Relaxed structures: P4/mmm NbRu(111) on P31c Si3N4(10-10)

8 cells of NbRu(111) on 3 of Si3N4(10-10), with [11-2] along [1-210]; the film is strained by −2.0% and −3.7% in the plane and +4.2% along its normal. The learned potential PET-MAD placed the film on the substrate, for up to three pairs of terminations. DFT then relaxed up to 6 Å on each side of the interface, with the rest of the substrate held and the rest of the film rigid, and the same atoms of each slab alone.

The interface (144 N, 56 Nb, 56 Ru and 108 Si atoms), relaxed in r2SCAN+rVV10:
364
Lattice="0 7.7442 0 -16.8408 0 0 0 0 46.08" pbc="T T F"
Si -11.271 0.753 6.957
Si -5.657 0.753 6.957
Si -0.043 0.753 6.957
N -15.243 1.053 7.099
N -9.63 1.053 7.099
N -4.016 1.053 7.099
N -14.652 3.832 7.234
N -9.039 3.832 7.234
N -3.425 3.832 7.234
N -12.565 1.631 7.429
N -6.952 1.631 7.429
N -1.338 1.631 7.429
N -16.761 6.882 7.448
N -11.148 6.882 7.448
N -5.534 6.882 7.448
Si -14.201 2.337 7.581
Si -8.588 2.337 7.581
Si -2.974 2.337 7.581
N -13.89 6.314 7.805
N -8.276 6.314 7.805
N -2.663 6.314 7.805
Si -15.16 7.311 8.059
Si -9.547 7.311 8.059
Si -3.933 7.311 8.059
Si -14.182 4.718 8.549
Si -8.569 4.718 8.549
Si -2.955 4.718 8.549
Si -12.386 6.425 8.568
Si -6.773 6.425 8.568
Si -1.159 6.425 8.568
Si -12.435 1.581 9.247
Si -6.821 1.581 9.247
Si -1.208 1.581 9.247
N -12.495 4.861 9.244
N -6.881 4.861 9.244
N -1.267 4.861 9.244
N -13.948 2.305 9.398
N -8.334 2.305 9.398
N -2.721 2.305 9.398
N -16.674 2.429 9.736
N -11.06 2.429 9.736
N -5.447 2.429 9.736
N -15.256 7.73 9.729
N -12.379 7.704 9.742
N -9.642 7.73 9.729
N -6.766 7.704 9.742
N -4.028 7.73 9.729
N -1.152 7.704 9.742
N -15.373 4.974 9.862
N -9.76 4.974 9.862
N -4.146 4.974 9.862
Si -11.258 4.106 10.174
Si -5.645 4.106 10.174
Si -0.031 4.106 10.174
Si -15.241 1.611 10.26
Si -9.627 1.611 10.26
Si -4.014 1.611 10.26
Si -15.224 6.413 10.812
Si -9.611 6.413 10.812
Si -3.997 6.413 10.812
Si -12.399 7.4 11.415
Si -6.785 7.4 11.415
Si -1.172 7.4 11.415
N -16.618 6.506 11.834
N -13.823 6.502 11.811
N -11.004 6.506 11.834
N -8.209 6.502 11.811
N -5.39 6.506 11.834
N -2.595 6.502 11.811
N -11.543 3.872 11.906
N -5.929 3.872 11.906
N -0.316 3.872 11.906
N -15.311 1.687 11.981
N -9.697 1.687 11.981
N -4.083 1.687 11.981
N -12.504 1.158 12.286
N -6.89 1.158 12.286
N -1.277 1.158 12.286
Si -11.228 2.301 12.557
Si -5.615 2.301 12.557
Si -0.001 2.301 12.557
Si -11.228 5.221 12.941
Si -5.615 5.221 12.941
Si -0.001 5.221 12.941
Si -14.035 1.349 13.106
Si -8.422 1.349 13.106
Si -2.808 1.349 13.106
Si -14.035 6.173 13.49
Si -8.422 6.173 13.49
Si -2.808 6.173 13.49
N -15.311 5.03 13.761
N -9.697 5.03 13.761
N -4.083 5.03 13.761
N -14.35 0 14.141
N -8.736 0 14.141
N -3.123 0 14.141
N -12.504 5.559 14.066
N -6.89 5.559 14.066
N -1.277 5.559 14.066
N -16.623 2.664 14.243
N -11.01 2.664 14.243
N -5.396 2.664 14.243
N -13.816 2.628 14.264
N -8.203 2.628 14.264
N -2.589 2.628 14.264
Si -15.2 3.558 14.677
Si -9.587 3.558 14.677
Si -3.973 3.558 14.677
Si -12.394 2.557 15.255
Si -6.78 2.557 15.255
Si -1.166 2.557 15.255
Si -14.035 0.222 15.827
Si -8.422 0.222 15.827
Si -2.808 0.222 15.827
Si -12.394 5.501 15.799
Si -6.78 5.501 15.799
Si -1.166 5.501 15.799
N -12.504 1.028 16.072
N -6.89 1.028 16.072
N -1.277 1.028 16.072
N -15.197 3.872 16.377
N -12.39 3.872 16.377
N -9.584 3.872 16.377
N -6.777 3.872 16.377
N -3.97 3.872 16.377
N -1.163 3.872 16.377
N -16.623 6.324 16.398
N -13.816 6.324 16.356
N -11.01 6.324 16.398
N -8.203 6.324 16.356
N -5.396 6.324 16.398
N -2.589 6.324 16.356
N -15.311 1.028 16.682
N -9.697 1.028 16.682
N -4.083 1.028 16.682
Si -11.228 0.222 16.927
Si -5.615 0.222 16.927
Si -0.001 0.222 16.927
Si -15.2 5.501 16.955
Si -9.587 5.501 16.955
Si -3.973 5.501 16.955
Si -15.2 2.557 17.498
Si -9.587 2.557 17.498
Si -3.973 2.557 17.498
Si -12.394 3.558 18.076
Si -6.78 3.558 18.076
Si -1.166 3.558 18.076
N -16.623 2.628 18.49
N -11.01 2.628 18.49
N -5.396 2.628 18.49
N -13.816 2.664 18.511
N -8.203 2.664 18.511
N -2.589 2.664 18.511
N -11.543 0 18.612
N -5.929 0 18.612
N -0.316 0 18.612
N -15.311 5.559 18.688
N -9.697 5.559 18.688
N -4.083 5.559 18.688
N -12.504 5.03 18.993
N -6.89 5.03 18.993
N -1.277 5.03 18.993
Si -11.228 6.173 19.264
Si -5.615 6.173 19.264
Si -0.001 6.173 19.264
Si -11.228 1.349 19.647
Si -5.615 1.349 19.647
Si -0.001 1.349 19.647
Si -14.035 5.221 19.813
Si -8.422 5.221 19.813
Si -2.808 5.221 19.813
Si -14.035 2.301 20.197
Si -8.422 2.301 20.197
Si -2.808 2.301 20.197
N -15.311 1.158 20.468
N -9.697 1.158 20.468
N -4.083 1.158 20.468
N -12.502 1.693 20.768
N -6.893 1.7 20.765
N -1.284 1.674 20.761
N -14.357 3.874 20.845
N -8.746 3.878 20.857
N -3.114 3.882 20.869
N -16.61 6.511 20.943
N -13.798 6.505 20.945
N -5.378 6.532 20.948
N -10.998 6.535 20.953
N -8.2 6.509 20.953
N -2.582 6.492 20.991
Si -15.189 7.41 21.36
Si -9.579 7.433 21.395
Si -3.962 7.433 21.415
Si -6.776 6.445 21.93
Si -12.389 6.442 21.955
Si -1.145 6.416 21.965
Si -12.375 1.644 22.498
Si -1.162 1.63 22.49
Si -6.773 1.672 22.495
Si -14.035 4.092 22.524
Si -8.442 4.121 22.545
Si -2.804 4.135 22.567
N -12.516 4.918 22.774
N -6.902 4.933 22.767
N -1.253 4.91 22.836
N -6.75 0.025 23.027
N -16.59 2.443 23.015
N -13.812 2.449 23.049
N -12.373 0.014 23.069
N -9.546 0.002 23.099
N -3.952 0.031 23.12
N -10.995 2.491 23.077
N -8.198 2.481 23.083
N -5.397 2.53 23.059
N -2.569 2.477 23.056
N -15.158 7.688 23.054
N -1.118 7.738 23.062
N -15.289 4.88 23.418
N -9.721 4.913 23.454
N -4.068 4.96 23.483
Si -15.205 1.576 23.564
Si -9.592 1.638 23.647
Si -3.987 1.688 23.615
Si -16.809 4.048 23.65
Si -5.619 4.164 23.644
Si -11.258 4.116 23.652
Si -15.149 6.399 24.235
Si -9.565 6.448 24.285
Si -3.935 6.514 24.357
Si -6.776 7.387 24.695
Si -1.083 7.409 24.755
Si -12.357 7.537 24.789
N -8.082 6.365 25.171
N -15.265 1.538 25.304
N -4.091 1.942 25.322
N -0.213 3.746 25.311
N -11.691 3.979 25.316
N -6.045 3.98 25.331
N -16.475 6.598 25.331
N -13.742 6.555 25.273
N -2.517 6.62 25.322
N -10.91 6.78 25.321
N -9.681 1.734 25.398
N -5.333 6.692 25.378
N -12.417 1.363 25.538
N -6.904 1.171 25.604
N -1.272 1.19 25.623
Si -5.661 2.405 26.007
Si -16.727 2.205 26.143
Si -11.154 2.514 26.063
Si -13.871 2.033 26.255
Si -2.7 2.029 26.357
Si -8.303 2.142 26.497
Nb -7.748 4.794 26.543
Nb -12.91 5.064 26.571
Nb -4.829 4.894 26.938
Nb -16.826 4.745 26.99
Nb -15.121 7.564 26.959
Nb -10.434 0.001 27.147
Nb -2.222 7.381 27.236
Nb -6.263 7.671 27.339
Ru -14.628 3.537 27.844
Ru -1.838 3.135 28.231
Ru -10.47 2.698 28.331
Ru -6.282 2.652 28.316
Ru -12.492 6.782 28.444
Ru -8.456 6.687 28.458
Ru -16.834 6.84 28.577
Ru -4.177 6.793 28.588
Nb -12.874 1.566 28.751
Nb -16.589 1.731 28.817
Nb -4.049 1.613 28.87
Nb -10.472 5.218 28.958
Nb -8.405 1.493 29.104
Nb -6.284 5.274 29.083
Nb -14.677 5.553 29.197
Nb -2.08 5.404 29.267
Ru -2.025 0.459 30.012
Ru -12.569 4.131 30.043
Ru -10.493 0.208 30.112
Ru -6.264 0.239 30.129
Ru -14.654 0.272 30.138
Ru -8.416 4.036 30.118
Ru -4.167 4.095 30.106
Ru -16.725 4.201 30.124
Nb -14.641 2.815 30.906
Nb -2.004 2.778 30.946
Nb -10.552 2.72 31.006
Nb -6.265 2.762 31.032
Nb -8.367 6.619 31.053
Nb -12.551 6.685 31.105
Nb -4.051 6.738 31.184
Nb -0.075 6.78 31.198
Ru -12.591 1.505 31.848
Ru -16.748 1.617 31.786
Ru -4.154 1.59 31.776
Ru -10.478 5.31 31.849
Ru -8.381 1.47 31.89
Ru -6.256 5.313 31.912
Ru -14.681 5.331 31.954
Ru -2.034 5.168 32.065
Nb -14.677 0.074 32.912
Nb -10.467 0.074 32.912
Nb -6.256 0.074 32.912
Nb -2.046 0.074 32.912
Nb -16.782 3.946 32.912
Nb -12.572 3.946 32.912
Nb -8.361 3.946 32.912
Nb -4.151 3.946 32.912
Ru -14.677 2.563 33.858
Ru -10.467 2.563 33.858
Ru -6.256 2.563 33.858
Ru -2.046 2.563 33.858
Ru -16.782 6.435 33.858
Ru -12.572 6.435 33.858
Ru -8.361 6.435 33.858
Ru -4.151 6.435 33.858
Nb -16.78 1.241 34.752
Nb -12.57 1.241 34.752
Nb -8.36 1.241 34.752
Nb -4.149 1.241 34.752
Nb -14.675 5.113 34.752
Nb -10.465 5.113 34.752
Nb -6.255 5.113 34.752
Nb -2.044 5.113 34.752
Ru -16.778 3.791 35.8
Ru -12.568 3.791 35.8
Ru -8.358 3.791 35.8
Ru -4.148 3.791 35.8
Ru -14.673 7.663 35.8
Ru -10.463 7.663 35.8
Ru -6.253 7.663 35.8
Ru -2.043 7.663 35.8
Nb -14.672 2.508 36.708
Nb -10.462 2.508 36.708
Nb -6.252 2.508 36.708
Nb -2.042 2.508 36.708
Nb -16.777 6.38 36.708
Nb -12.567 6.38 36.708
Nb -8.357 6.38 36.708
Nb -4.147 6.38 36.708
Ru -16.775 1.179 37.501
Ru -12.565 1.179 37.501
Ru -8.354 1.179 37.501
Ru -4.144 1.179 37.501
Ru -14.67 5.051 37.501
Ru -10.46 5.051 37.501
Ru -6.249 5.051 37.501
Ru -2.039 5.051 37.501
Nb -16.775 3.813 38.664
Nb -12.565 3.813 38.664
Nb -8.355 3.813 38.664
Nb -4.144 3.813 38.664
Nb -14.67 7.685 38.664
Nb -10.46 7.685 38.664
Nb -6.25 7.685 38.664
Nb -2.039 7.685 38.664
Ru -14.671 2.447 39.161
Ru -10.461 2.447 39.161
Ru -6.251 2.447 39.161
Ru -2.041 2.447 39.161
Ru -16.776 6.319 39.161
Ru -12.566 6.319 39.161
Ru -8.356 6.319 39.161
Ru -4.146 6.319 39.161

The strained slab of P4/mmm NbRu(111) alone (56 Nb and 56 Ru atoms), relaxed in r2SCAN+rVV10:
112
Lattice="0 7.7442 0 -16.8408 0 0 0 0 25.6" pbc="T T F"
Nb -6.045 0.375 6.924
Nb -1.606 0.518 6.882
Nb -12.24 4.328 6.925
Nb -16.69 4.388 6.883
Nb -10.315 0.421 6.993
Nb -14.442 0.535 7.018
Nb -8.027 4.366 7.049
Nb -3.885 4.43 7.037
Ru -14.44 3.286 7.592
Ru -3.867 7.126 7.603
Ru -1.75 3.026 7.824
Ru -16.553 6.9 7.824
Ru -6.006 2.978 7.873
Ru -10.246 3.057 7.86
Ru -12.305 6.869 7.896
Ru -8.075 6.897 7.911
Nb -12.58 1.745 8.54
Nb -8.107 1.711 8.532
Nb -3.88 1.75 8.509
Nb -16.291 1.768 8.584
Nb -14.416 5.642 8.552
Nb -5.782 5.594 8.593
Nb -1.999 5.643 8.585
Nb -10.195 5.617 8.66
Ru -16.553 4.442 9.45
Ru -10.246 0.585 9.507
Ru -1.756 0.563 9.454
Ru -5.986 0.399 9.616
Ru -12.35 4.293 9.62
Ru -8.081 4.327 9.611
Ru -14.454 0.189 9.765
Ru -3.825 4.054 9.758
Nb -14.593 2.94 10.474
Nb -10.242 2.922 10.519
Nb -1.555 2.879 10.532
Nb -16.735 6.756 10.537
Nb -3.752 6.795 10.471
Nb -6.005 2.926 10.573
Nb -12.166 6.838 10.639
Nb -8.21 6.832 10.634
Ru -8.117 1.638 11.373
Ru -3.87 1.57 11.408
Ru -12.358 1.681 11.357
Ru -14.428 5.452 11.41
Ru -5.986 5.51 11.378
Ru -16.491 1.405 11.593
Ru -10.209 5.284 11.584
Ru -1.825 5.285 11.589
Nb -14.422 0.151 12.454
Nb -10.212 0.151 12.454
Nb -6.002 0.151 12.454
Nb -1.792 0.151 12.454
Nb -16.527 4.024 12.454
Nb -12.317 4.024 12.454
Nb -8.107 4.024 12.454
Nb -3.897 4.024 12.454
Ru -14.422 2.64 13.4
Ru -10.212 2.64 13.4
Ru -6.002 2.64 13.4
Ru -1.792 2.64 13.4
Ru -16.527 6.513 13.4
Ru -12.317 6.513 13.4
Ru -8.107 6.513 13.4
Ru -3.897 6.513 13.4
Nb -16.526 1.318 14.294
Nb -12.315 1.318 14.294
Nb -8.105 1.318 14.294
Nb -3.895 1.318 14.294
Nb -14.42 5.19 14.294
Nb -10.21 5.19 14.294
Nb -6 5.19 14.294
Nb -1.79 5.19 14.294
Ru -16.524 3.868 15.342
Ru -12.313 3.868 15.342
Ru -8.103 3.868 15.342
Ru -3.893 3.868 15.342
Ru -14.419 7.74 15.342
Ru -10.208 7.74 15.342
Ru -5.998 7.74 15.342
Ru -1.788 7.74 15.342
Nb -14.418 2.586 16.25
Nb -10.207 2.586 16.25
Nb -5.997 2.586 16.25
Nb -1.787 2.586 16.25
Nb -16.523 6.458 16.25
Nb -12.312 6.458 16.25
Nb -8.102 6.458 16.25
Nb -3.892 6.458 16.25
Ru -16.52 1.256 17.042
Ru -12.31 1.256 17.042
Ru -8.1 1.256 17.042
Ru -3.89 1.256 17.042
Ru -14.415 5.128 17.042
Ru -10.205 5.128 17.042
Ru -5.995 5.128 17.042
Ru -1.785 5.128 17.042
Nb -14.415 0.018 18.206
Nb -10.205 0.018 18.206
Nb -5.995 0.018 18.206
Nb -1.785 0.018 18.206
Nb -16.52 3.89 18.206
Nb -12.31 3.89 18.206
Nb -8.1 3.89 18.206
Nb -3.89 3.89 18.206
Ru -14.416 2.524 18.703
Ru -10.206 2.524 18.703
Ru -5.996 2.524 18.703
Ru -1.786 2.524 18.703
Ru -16.522 6.396 18.703
Ru -12.311 6.396 18.703
Ru -8.101 6.396 18.703
Ru -3.891 6.396 18.703

The interface (144 N, 56 Nb, 56 Ru and 108 Si atoms), relaxed in r2SCAN+rVV10:
364
Lattice="0 7.7442 0 -16.8408 0 0 0 0 48" pbc="T T F"
N -15.998 6.242 7.378
N -10.384 6.242 7.378
N -4.771 6.242 7.378
N -15.323 1.291 7.562
N -9.709 1.291 7.562
N -4.096 1.291 7.562
N -14.057 3.973 7.959
N -8.443 3.973 7.959
N -2.829 3.973 7.959
Si -16.163 0.008 8.069
Si -10.549 0.008 8.069
Si -4.936 0.008 8.069
Si -15.002 5.329 8.261
Si -9.388 5.329 8.261
Si -3.775 5.329 8.261
Si -15.087 2.566 8.571
Si -9.474 2.566 8.571
Si -3.86 2.566 8.571
Si -12.681 3.574 9.229
Si -7.068 3.574 9.229
Si -1.454 3.574 9.229
N -16.703 2.799 9.466
N -11.09 2.799 9.466
N -5.476 2.799 9.466
N -11.396 0 9.612
N -5.782 0 9.612
N -0.168 0 9.612
N -13.826 2.407 9.768
N -8.212 2.407 9.768
N -2.599 2.407 9.768
N -15.297 5.553 9.935
N -9.683 5.553 9.935
N -4.07 5.553 9.935
N -12.568 5.07 10.133
N -6.954 5.07 10.133
N -1.34 5.07 10.133
Si -11.244 6.179 10.389
Si -5.631 6.179 10.389
Si -0.017 6.179 10.389
Si -11.261 1.431 10.657
Si -5.647 1.431 10.657
Si -0.034 1.431 10.657
Si -14.044 5.232 11.052
Si -8.431 5.232 11.052
Si -2.817 5.232 11.052
Si -14.056 2.238 11.418
Si -8.442 2.238 11.418
Si -2.828 2.238 11.418
N -15.398 1.181 11.63
N -9.785 1.181 11.63
N -4.171 1.181 11.63
N -12.493 1.651 11.918
N -6.88 1.651 11.918
N -1.266 1.651 11.918
N -14.347 3.848 12.022
N -8.733 3.848 12.022
N -3.12 3.848 12.022
N -16.66 6.541 12.076
N -11.046 6.541 12.076
N -5.433 6.541 12.076
N -13.847 6.516 12.171
N -8.233 6.516 12.171
N -2.62 6.516 12.171
Si -15.254 7.454 12.533
Si -9.64 7.454 12.533
Si -4.027 7.454 12.533
Si -12.394 6.429 13.118
Si -6.78 6.429 13.118
Si -1.166 6.429 13.118
Si -12.394 1.629 13.662
Si -6.78 1.629 13.662
Si -1.166 1.629 13.662
Si -14.035 4.094 13.69
Si -8.422 4.094 13.69
Si -2.808 4.094 13.69
N -12.504 4.9 13.935
N -6.89 4.9 13.935
N -1.277 4.9 13.935
N -15.197 0 14.24
N -12.39 0 14.24
N -9.584 0 14.24
N -6.777 0 14.24
N -3.97 0 14.24
N -1.163 0 14.24
N -13.816 2.452 14.219
N -8.203 2.452 14.219
N -2.589 2.452 14.219
N -16.623 2.452 14.261
N -11.01 2.452 14.261
N -5.396 2.452 14.261
N -15.311 4.9 14.545
N -9.697 4.9 14.545
N -4.083 4.9 14.545
Si -15.2 1.629 14.818
Si -9.587 1.629 14.818
Si -3.973 1.629 14.818
Si -11.228 4.094 14.789
Si -5.615 4.094 14.789
Si -0.001 4.094 14.789
Si -15.2 6.429 15.361
Si -9.587 6.429 15.361
Si -3.973 6.429 15.361
Si -12.394 7.431 15.939
Si -6.78 7.431 15.939
Si -1.166 7.431 15.939
N -16.623 6.5 16.353
N -13.816 6.536 16.373
N -11.01 6.5 16.353
N -8.203 6.536 16.373
N -5.396 6.5 16.353
N -2.589 6.536 16.373
N -11.543 3.872 16.475
N -5.929 3.872 16.475
N -0.316 3.872 16.475
N -15.311 1.687 16.551
N -9.697 1.687 16.551
N -4.083 1.687 16.551
N -12.504 1.158 16.856
N -6.89 1.158 16.856
N -1.277 1.158 16.856
Si -11.228 2.301 17.126
Si -5.615 2.301 17.126
Si -0.001 2.301 17.126
Si -11.228 5.221 17.51
Si -5.615 5.221 17.51
Si -0.001 5.221 17.51
Si -14.035 1.349 17.676
Si -8.422 1.349 17.676
Si -2.808 1.349 17.676
Si -14.035 6.173 18.06
Si -8.422 6.173 18.06
Si -2.808 6.173 18.06
N -15.311 5.03 18.33
N -9.697 5.03 18.33
N -4.083 5.03 18.33
N -12.504 5.559 18.636
N -6.89 5.559 18.636
N -1.277 5.559 18.636
N -14.35 0 18.711
N -8.736 0 18.711
N -3.123 0 18.711
N -13.816 2.628 18.834
N -8.203 2.628 18.834
N -2.589 2.628 18.834
N -16.623 2.664 18.812
N -11.01 2.664 18.812
N -5.396 2.664 18.812
Si -15.2 3.558 19.247
Si -9.587 3.558 19.247
Si -3.973 3.558 19.247
Si -12.394 2.557 19.825
Si -6.78 2.557 19.825
Si -1.166 2.557 19.825
Si -14.035 0.222 20.397
Si -8.422 0.222 20.397
Si -2.808 0.222 20.397
Si -12.394 5.501 20.368
Si -6.78 5.501 20.368
Si -1.166 5.501 20.368
N -12.504 1.028 20.641
N -6.89 1.028 20.641
N -1.277 1.028 20.641
N -15.197 3.872 20.946
N -12.39 3.872 20.946
N -9.584 3.872 20.946
N -6.777 3.872 20.946
N -3.97 3.872 20.946
N -1.163 3.872 20.946
N -13.816 6.324 20.925
N -8.203 6.324 20.925
N -2.589 6.324 20.925
N -16.623 6.324 20.967
N -11.01 6.324 20.967
N -5.396 6.324 20.967
N -15.311 1.028 21.252
N -9.697 1.028 21.252
N -4.083 1.028 21.252
Si -11.228 0.222 21.496
Si -5.615 0.222 21.496
Si -0.001 0.222 21.496
Si -15.2 5.501 21.524
Si -9.587 5.501 21.524
Si -3.973 5.501 21.524
Si -15.181 2.558 22.07
Si -9.577 2.555 22.063
Si -3.969 2.559 22.086
Si -12.392 3.544 22.645
Si -6.773 3.554 22.653
Si -1.154 3.572 22.654
N -13.803 2.641 23.113
N -10.998 2.623 23.051
N -8.184 2.631 23.074
N -5.388 2.638 23.087
N -16.596 2.651 23.052
N -2.592 2.695 23.118
N -11.556 0 23.183
N -5.898 0.02 23.227
N -0.286 0.036 23.184
N -15.32 5.542 23.237
N -9.742 5.557 23.212
N -4.099 5.546 23.266
N -12.532 5.018 23.543
N -1.262 5.069 23.535
N -6.9 5.028 23.578
Si -16.816 6.202 23.812
Si -11.258 6.161 23.804
Si -5.61 6.184 23.886
Si -11.206 1.345 24.209
Si -16.782 1.383 24.214
Si -5.604 1.384 24.285
Si -8.473 5.246 24.31
Si -14.062 5.224 24.364
Si -2.786 5.281 24.36
Si -13.994 2.316 24.824
Si -8.453 2.273 24.761
Si -2.786 2.354 24.824
N -9.712 1.123 25.057
N -15.298 1.208 25.138
N -4.085 1.224 25.125
N -1.186 1.831 25.329
N -8.913 3.874 25.278
N -12.425 1.722 25.379
N -6.9 1.767 25.428
N -14.362 3.895 25.436
N -13.844 6.559 25.431
N -8.275 6.561 25.378
N -2.589 6.612 25.438
N -2.992 3.962 25.48
N -11.045 6.429 25.505
N -16.584 6.589 25.475
N -5.427 6.501 25.622
Si -9.668 7.39 26.072
Si -15.186 7.452 26.098
Si -3.953 7.494 26.138
Si -12.476 6.394 26.428
Si -6.951 6.365 26.441
Si -1.167 6.621 26.398
Si -0.771 1.886 27.016
Si -9.037 4.029 26.966
Si -12.163 1.592 27.116
Si -2.525 4.269 27.117
Si -7.05 1.592 27.19
Si -14.324 4.088 27.169
N -1.006 0.186 27.528
N -8.594 2.41 27.485
N -12.845 5.096 27.52
N -7.649 5.075 27.469
N -1.114 5.244 27.456
N -13.52 2.547 27.629
N -7.173 7.621 27.58
N -12.446 7.663 27.605
N -2.217 2.641 27.73
Ru -3.018 0.288 28.352
Ru -16.314 4.072 28.637
Ru -10.369 7.68 28.563
Ru -14.5 7.617 28.694
Ru -12.08 3.571 28.764
Ru -5.636 7.719 28.914
Ru -3.628 3.45 29.035
Ru -7.599 3.559 28.959
Nb -0.083 6.595 28.967
Nb -9.986 2.283 29.066
Nb -8.015 6.305 29.116
Nb -14.582 2.275 29.328
Nb -12.324 6.191 29.284
Nb -3.568 6.039 29.395
Nb -1.33 2.173 29.607
Nb -5.67 2.304 29.556
Ru -10.041 4.986 30.411
Ru -14.264 4.977 30.525
Ru -12.22 1.055 30.569
Ru -7.93 1.051 30.586
Ru -5.787 4.895 30.643
Ru -1.61 4.792 30.725
Ru -16.379 0.878 30.774
Ru -3.656 1.049 30.804
Nb -10.064 7.492 31.245
Nb -16.318 3.623 31.335
Nb -12.179 3.598 31.275
Nb -5.839 7.38 31.349
Nb -7.998 3.649 31.398
Nb -14.284 7.394 31.368
Nb -1.638 7.372 31.393
Nb -3.698 3.552 31.543
Ru -10.082 2.353 32.233
Ru -12.134 6.232 32.243
Ru -14.254 2.305 32.301
Ru -7.983 6.22 32.266
Ru -5.876 2.267 32.386
Ru -16.357 6.105 32.427
Ru -3.732 6.149 32.397
Ru -1.563 2.218 32.462
Nb -12.137 0.978 33.268
Nb -8.009 0.962 33.287
Nb -14.202 4.809 33.279
Nb -5.878 4.84 33.323
Nb -10.084 4.853 33.258
Nb -16.313 0.929 33.39
Nb -3.746 0.913 33.383
Nb -1.6 4.8 33.365
Ru -16.362 3.469 34.221
Ru -12.152 3.469 34.221
Ru -7.941 3.469 34.221
Ru -3.731 3.469 34.221
Ru -14.257 7.341 34.221
Ru -10.046 7.341 34.221
Ru -5.836 7.341 34.221
Ru -1.626 7.341 34.221
Nb -14.257 2.085 35.168
Nb -10.046 2.085 35.168
Nb -5.836 2.085 35.168
Nb -1.626 2.085 35.168
Nb -16.362 5.957 35.168
Nb -12.152 5.957 35.168
Nb -7.941 5.957 35.168
Nb -3.731 5.957 35.168
Ru -16.361 0.743 36.184
Ru -12.151 0.743 36.184
Ru -7.941 0.743 36.184
Ru -3.73 0.743 36.184
Ru -14.256 4.615 36.184
Ru -10.046 4.615 36.184
Ru -5.836 4.615 36.184
Ru -1.625 4.615 36.184
Nb -16.359 3.31 37.044
Nb -12.149 3.31 37.044
Nb -7.939 3.31 37.044
Nb -3.729 3.31 37.044
Nb -14.254 7.182 37.044
Nb -10.044 7.182 37.044
Nb -5.834 7.182 37.044
Nb -1.624 7.182 37.044
Ru -14.253 1.978 38.057
Ru -10.042 1.978 38.057
Ru -5.832 1.978 38.057
Ru -1.622 1.978 38.057
Ru -16.358 5.85 38.057
Ru -12.148 5.85 38.057
Ru -7.937 5.85 38.057
Ru -3.727 5.85 38.057
Nb -16.357 0.691 39.056
Nb -12.147 0.691 39.056
Nb -7.936 0.691 39.056
Nb -3.726 0.691 39.056
Nb -14.252 4.563 39.056
Nb -10.042 4.563 39.056
Nb -5.831 4.563 39.056
Nb -1.621 4.563 39.056
Ru -16.357 3.27 39.785
Ru -12.147 3.27 39.785
Ru -7.937 3.27 39.785
Ru -3.726 3.27 39.785
Ru -14.252 7.143 39.785
Ru -10.042 7.143 39.785
Ru -5.832 7.143 39.785
Ru -1.621 7.143 39.785
Nb -14.248 2.002 40.655
Nb -10.038 2.002 40.655
Nb -5.827 2.002 40.655
Nb -1.617 2.002 40.655
Nb -16.353 5.875 40.655
Nb -12.143 5.875 40.655
Nb -7.933 5.875 40.655
Nb -3.722 5.875 40.655
